Relaxed structures: P63/mmc SrAgP(10-10) on R-3m NiCl2(0001)

2 cells of SrAgP(10-10) on 7 of NiCl2(0001), with [1-21-3] along [1-540]; the film is strained by +3.8% and −4.3% in the plane and +0.1% along its normal. The learned potential PET-MAD placed the film on the substrate, for up to three pairs of terminations. DFT then relaxed up to 6 Å on each side of the interface, with the rest of the substrate held and the rest of the film rigid, and the same atoms of each slab alone.

The interface (24 Ag, 56 Cl, 28 Ni, 24 P and 24 Sr atoms), relaxed in r2SCAN+rVV10:
156
Lattice="-1.723 8.9528 0 -6.8919 -5.9685 0 0 0 60.48" pbc="T T F"
Cl -6.892 -3.979 7.326
Cl -5.169 -0.995 7.326
Cl -1.723 -0.995 7.326
Cl -6.892 1.989 7.326
Cl -3.446 1.989 7.326
Cl -5.169 4.974 7.326
Cl -1.723 4.974 7.326
Ni -5.169 -2.984 8.644
Ni -6.892 0 8.644
Ni -3.446 0 8.644
Ni 0 0 8.644
Ni -5.169 2.984 8.644
Ni -1.723 2.984 8.644
Ni -3.446 5.968 8.644
Cl -6.892 -1.99 9.963
Cl -3.446 -1.99 9.963
Cl -5.169 0.995 9.963
Cl -1.723 0.995 9.963
Cl -6.892 3.979 9.963
Cl -3.446 3.979 9.963
Cl -1.723 6.963 9.963
Cl -5.169 -2.984 13.024
Cl -6.892 0 13.024
Cl -3.446 0 13.024
Cl 0 0 13.024
Cl -5.169 2.984 13.024
Cl -1.723 2.984 13.024
Cl -3.446 5.968 13.024
Ni -6.892 -1.99 14.343
Ni -3.446 -1.99 14.343
Ni -5.169 0.995 14.343
Ni -1.723 0.995 14.343
Ni -6.892 3.979 14.343
Ni -3.446 3.979 14.343
Ni -1.723 6.963 14.343
Cl -6.892 -3.979 15.662
Cl -5.169 -0.995 15.662
Cl -1.723 -0.995 15.662
Cl -6.892 1.989 15.662
Cl -3.446 1.989 15.662
Cl -5.169 4.974 15.662
Cl -1.723 4.974 15.662
Cl -6.892 -1.99 18.722
Cl -3.446 -1.99 18.722
Cl -5.169 0.995 18.722
Cl -1.723 0.995 18.722
Cl -6.892 3.979 18.722
Cl -3.446 3.979 18.722
Cl -1.723 6.963 18.722
Ni -6.892 -3.979 20.041
Ni -5.169 -0.995 20.041
Ni -1.723 -0.995 20.041
Ni -6.892 1.989 20.041
Ni -3.446 1.989 20.041
Ni -5.169 4.974 20.041
Ni -1.723 4.974 20.041
Cl -5.169 -2.984 21.36
Cl -6.892 0 21.36
Cl -3.446 0 21.36
Cl 0 0 21.36
Cl -5.169 2.984 21.36
Cl -1.723 2.984 21.36
Cl -3.446 5.968 21.36
Cl -6.892 -3.983 24.432
Cl -5.164 -1 24.416
Cl -1.721 -0.988 24.444
Cl -6.894 1.995 24.416
Cl -3.453 1.983 24.429
Cl -5.158 4.98 24.434
Cl -1.735 4.974 24.427
Ni -5.16 -2.986 25.737
Ni -6.894 0.004 25.714
Ni -3.453 -0.005 25.745
Ni -8.604 2.982 25.748
Ni -5.175 2.987 25.737
Ni -1.727 2.984 25.728
Ni -3.444 5.975 25.757
Cl -6.878 -1.982 27.052
Cl -3.45 -1.988 27.098
Cl -5.182 0.993 27.059
Cl -1.727 1 27.094
Cl -6.889 3.981 27.089
Cl -3.447 3.967 27.097
Cl -1.713 6.963 27.092
Ag -2.547 2.331 29.534
Ag -5.985 -0.658 29.561
P -4.269 0.84 30.611
P -0.831 3.822 30.616
Sr -4.701 -2.151 31.918
Sr -7.293 0.842 31.912
Sr -1.256 0.84 31.909
Sr -3.842 3.823 31.905
Ag -4.272 0.839 33.129
P -6.857 3.823 33.119
Ag -0.83 3.825 33.132
P -3.411 6.808 33.119
P -5.996 -0.652 34.393
P -2.551 2.331 34.394
Ag -5.131 5.313 34.412
Ag -1.689 8.301 34.411
Sr -6.426 -3.638 35.665
Sr -2.981 -0.654 35.665
Sr -5.566 2.332 35.665
Sr -2.12 5.316 35.665
Ag -5.997 -0.652 36.929
Ag -2.551 2.332 36.929
P -5.132 5.314 36.954
P -1.686 8.298 36.954
P -4.272 0.839 38.188
Ag -6.858 3.825 38.212
P -0.826 3.823 38.188
Ag -3.412 6.809 38.212
Sr -4.704 -2.146 39.476
Sr -7.289 0.84 39.476
Sr -1.258 0.838 39.476
Sr -3.843 3.824 39.476
Ag -4.274 0.84 40.74
Ag -0.828 3.824 40.74
P -6.855 3.822 40.764
P -3.409 6.806 40.764
P -5.995 -0.653 41.999
P -2.549 2.331 41.999
Ag -5.135 5.317 42.023
Ag -1.689 8.301 42.023
Sr -6.426 -3.638 43.286
Sr -2.981 -0.654 43.286
Sr -5.566 2.332 43.287
Sr -2.12 5.316 43.287
Ag -5.997 -0.652 44.551
Ag -2.551 2.332 44.551
P -5.132 5.314 44.575
P -1.686 8.298 44.575
P -4.272 0.839 45.809
Ag -6.858 3.825 45.834
P -0.826 3.823 45.809
Ag -3.412 6.809 45.834
Sr -4.704 -2.146 47.097
Sr -7.289 0.84 47.098
Sr -1.258 0.838 47.097
Sr -3.843 3.824 47.098
Ag -4.273 0.841 48.337
Ag -0.827 3.825 48.337
P -6.856 3.822 48.384
P -3.41 6.807 48.384
P -5.993 -0.654 49.669
P -2.547 2.33 49.669
Ag -5.141 5.317 49.658
Ag -1.695 8.302 49.658
Sr -6.437 -3.634 50.82
Sr -2.991 -0.649 50.82
Sr -5.556 2.326 50.822
Sr -2.11 5.311 50.822
P -5.124 5.307 52.212
P -1.678 8.291 52.212
Ag -6.857 3.824 53.144
Ag -3.411 6.809 53.144

The strained slab of P63/mmc SrAgP(10-10) alone (24 Ag, 24 P and 24 Sr atoms), relaxed in r2SCAN+rVV10:
72
Lattice="-1.723 8.9528 0 -6.8919 -5.9685 0 0 0 38.4" pbc="T T F"
Ag -5.994 -0.649 7.441
Ag -2.548 2.335 7.437
P -4.264 0.833 8.369
P -0.815 3.816 8.37
Sr -4.699 -2.157 9.761
Sr -7.297 0.848 9.766
Sr -1.253 0.831 9.759
Sr -3.848 3.831 9.764
Ag -4.273 0.84 10.921
P -6.855 3.825 10.914
Ag -0.826 3.823 10.922
P -3.409 6.81 10.914
P -5.994 -0.65 12.198
P -2.548 2.333 12.198
Ag -5.132 5.317 12.245
Ag -1.687 8.303 12.245
Sr -6.426 -3.637 13.484
Sr -2.98 -0.653 13.484
Sr -5.565 2.333 13.485
Sr -2.119 5.318 13.485
Ag -5.997 -0.651 14.748
Ag -2.551 2.333 14.748
P -5.132 5.315 14.773
P -1.686 8.299 14.773
P -4.271 0.84 16.007
Ag -6.858 3.826 16.032
P -0.825 3.824 16.007
Ag -3.412 6.81 16.032
Sr -4.703 -2.145 17.295
Sr -7.288 0.841 17.295
Sr -1.257 0.839 17.295
Sr -3.842 3.825 17.295
Ag -4.274 0.841 18.559
P -6.855 3.823 18.584
Ag -0.828 3.825 18.559
P -3.409 6.807 18.584
P -5.994 -0.652 19.818
P -2.548 2.332 19.818
Ag -5.135 5.318 19.842
Ag -1.689 8.302 19.842
Sr -6.426 -3.637 21.106
Sr -2.98 -0.653 21.106
Sr -5.565 2.333 21.106
Sr -2.119 5.318 21.106
Ag -5.997 -0.651 22.37
Ag -2.551 2.333 22.37
P -5.132 5.315 22.395
P -1.686 8.299 22.395
P -4.271 0.84 23.629
P -0.825 3.824 23.629
Ag -6.858 3.826 23.653
Ag -3.412 6.81 23.653
Sr -4.703 -2.145 24.917
Sr -7.288 0.841 24.917
Sr -1.257 0.839 24.917
Sr -3.842 3.825 24.917
Ag -4.272 0.842 26.157
P -6.856 3.823 26.203
Ag -0.826 3.826 26.157
P -3.41 6.808 26.203
P -5.993 -0.653 27.488
P -2.547 2.331 27.488
Ag -5.14 5.318 27.477
Ag -1.694 8.303 27.477
Sr -6.436 -3.632 28.639
Sr -2.991 -0.648 28.639
Sr -5.556 2.327 28.641
Sr -2.11 5.312 28.641
P -5.124 5.308 30.031
P -1.678 8.292 30.031
Ag -6.856 3.826 30.963
Ag -3.41 6.81 30.963
